Relaxed crystal structures

Ti3Co2In3 (P-62m), relaxed in r2SCAN:
{"group": "P-62m", "cell": {"a": 7.08, "c": 3.069}, "sites": [["Ti", "3f", 0.422, 0, 0], ["Co", "2d", "1/3", "2/3", 0.5], ["In", "3g", 0.7603, 0, 0.5]]}

Co2TiSi (Fm-3m), relaxed in PBE:
{"group": "Fm-3m", "cell": {"a": 5.75}, "sites": [["Ti", "4b", 0.5, 0.5, 0.5], ["Co", "8c", 0.25, 0.25, 0.25], ["Si", "4a", 0, 0, 0]]}

TiCo2As (Fm-3m), relaxed in r2SCAN:
{"group": "Fm-3m", "cell": {"a": 5.845}, "sites": [["Ti", "4b", 0.5, 0.5, 0.5], ["Co", "8c", 0.25, 0.25, 0.25], ["As", "4a", 0, 0, 0]]}

TiCoGe (F-43m), relaxed in r2SCAN:
{"group": "F-43m", "cell": {"a": 5.625}, "sites": [["Ti", "4b", 0.5, 0.5, 0.5], ["Co", "4c", 0.25, 0.25, 0.25], ["Ge", "4a", 0, 0, 0]]}

Ti4Co7Si4 (P-43m), relaxed in r2SCAN:
{"group": "P-43m", "cell": {"a": 5.657}, "sites": [["Co", "1b", 0.5, 0.5, 0.5], ["Co", "3c", 0, 0.5, 0.5], ["Co", "3d", 0.5, 0, 0], ["Ti", "4e", 0.2317, 0.2317, 0.2317], ["Si", "4e", 0.7439, 0.7439, 0.7439]]}
